Relaxed crystal structures

Sc5Pt9Si7 (P-6), relaxed in r2SCAN:
{"group": "P-6", "cell": {"a": 9.959, "c": 3.898}, "sites": [["Sc", "1a", 0, 0, 0], ["Sc", "1d", "1/3", "2/3", 0.5], ["Sc", "3j", 0.4366, 0.2082, 0], ["Pt", "3j", 0.117, 0.7309, 0], ["Pt", "3k", 0.0169, 0.2495, 0.5], ["Pt", "3k", 0.5051, 0.4564, 0.5], ["Si", "1f", "2/3", "1/3", 0.5], ["Si", "3j", 0.0932, 0.4773, 0], ["Si", "3k", 0.2387, 0.2212, 0.5]]}

KPt4Si4 (I422), relaxed in r2SCAN:
{"group": "I422", "cell": {"a": 8.367, "c": 4.72}, "sites": [["K", "2a", 0, 0, 0], ["Pt", "8j", 0.1222, 0.6222, 0.25], ["Si", "8j", 0.3228, 0.8228, 0.25]]}

CsPt4Si4 (I4/m), relaxed in r2SCAN:
{"group": "I4/m", "cell": {"a": 8.603, "c": 4.576}, "sites": [["Cs", "2a", 0, 0, 0], ["Pt", "8h", 0.1801, 0.3337, 0], ["Si", "8h", 0.1201, 0.6083, 0]]}

Pt4ZnGa4Si3 (P-43m), relaxed in r2SCAN:
{"group": "P-43m", "cell": {"a": 5.85}, "sites": [["Zn", "1a", 0, 0, 0], ["Ga", "1b", 0.5, 0.5, 0.5], ["Ga", "3c", 0, 0.5, 0.5], ["Si", "3d", 0.5, 0, 0], ["Pt", "4e", 0.2456, 0.2456, 0.2456]]}

Pt4ZnGa4Si3 (P-42m), relaxed in r2SCAN:
{"group": "P-42m", "cell": {"a": 5.831, "c": 5.904}, "sites": [["Pt", "4n", 0.2606, 0.2606, 0.23], ["Zn", "1a", 0, 0, 0], ["Ga", "1b", 0.5, 0.5, 0.5], ["Ga", "1c", 0, 0, 0.5], ["Ga", "2f", 0.5, 0, 0.5], ["Si", "1d", 0.5, 0.5, 0], ["Si", "2e", 0.5, 0, 0]]}

Pt4ZnGa4Si3 (R3m), relaxed in r2SCAN:
{"group": "R3m", "cell": {"a": 4.099, "c": 41.367}, "sites": [["Pt", "3a", 0, 0, 0], ["Pt", "3a", 0, 0, 0.7409], ["Pt", "3a", 0, 0, 0.4915], ["Pt", "3a", 0, 0, 0.245], ["Zn", "3a", 0, 0, 0.431], ["Si", "3a", 0, 0, 0.6823], ["Si", "3a", 0, 0, 0.0589], ["Si", "3a", 0, 0, 0.8041], ["Ga", "3a", 0, 0, 0.3071], ["Ga", "3a", 0, 0, 0.1822], ["Ga", "3a", 0, 0, 0.5544], ["Ga", "3a", 0, 0, 0.9352]]}

Pt4ZnAl4Si3 (R3m), relaxed in revTPSS:
{"group": "R3m", "cell": {"a": 4.129, "c": 40.09}, "sites": [["Pt", "3a", 0, 0, 0], ["Pt", "3a", 0, 0, 0.7433], ["Pt", "3a", 0, 0, 0.4943], ["Pt", "3a", 0, 0, 0.2461], ["Zn", "3a", 0, 0, 0.4315], ["Si", "3a", 0, 0, 0.6826], ["Si", "3a", 0, 0, 0.0613], ["Si", "3a", 0, 0, 0.8075], ["Al", "3a", 0, 0, 0.3098], ["Al", "3a", 0, 0, 0.1821], ["Al", "3a", 0, 0, 0.5577], ["Al", "3a", 0, 0, 0.9351]]}

Pt4CdGa4Si3 (R3m), relaxed in revTPSS:
{"group": "R3m", "cell": {"a": 4.064, "c": 43.511}, "sites": [["Pt", "3a", 0, 0, 0], ["Pt", "3a", 0, 0, 0.7351], ["Pt", "3a", 0, 0, 0.4979], ["Pt", "3a", 0, 0, 0.2487], ["Cd", "3a", 0, 0, 0.4363], ["Si", "3a", 0, 0, 0.6803], ["Si", "3a", 0, 0, 0.0563], ["Si", "3a", 0, 0, 0.8149], ["Ga", "3a", 0, 0, 0.3074], ["Ga", "3a", 0, 0, 0.1893], ["Ga", "3a", 0, 0, 0.5581], ["Ga", "3a", 0, 0, 0.938]]}

Pt4CdGa4Si3 (R3m), relaxed in r2SCAN:
{"group": "R3m", "cell": {"a": 4.081, "c": 43.792}, "sites": [["Pt", "3a", 0, 0, 0], ["Pt", "3a", 0, 0, 0.7344], ["Pt", "3a", 0, 0, 0.4984], ["Pt", "3a", 0, 0, 0.2491], ["Cd", "3a", 0, 0, 0.4366], ["Si", "3a", 0, 0, 0.6799], ["Si", "3a", 0, 0, 0.0562], ["Si", "3a", 0, 0, 0.8173], ["Ga", "3a", 0, 0, 0.3075], ["Ga", "3a", 0, 0, 0.1901], ["Ga", "3a", 0, 0, 0.5589], ["Ga", "3a", 0, 0, 0.9382]]}
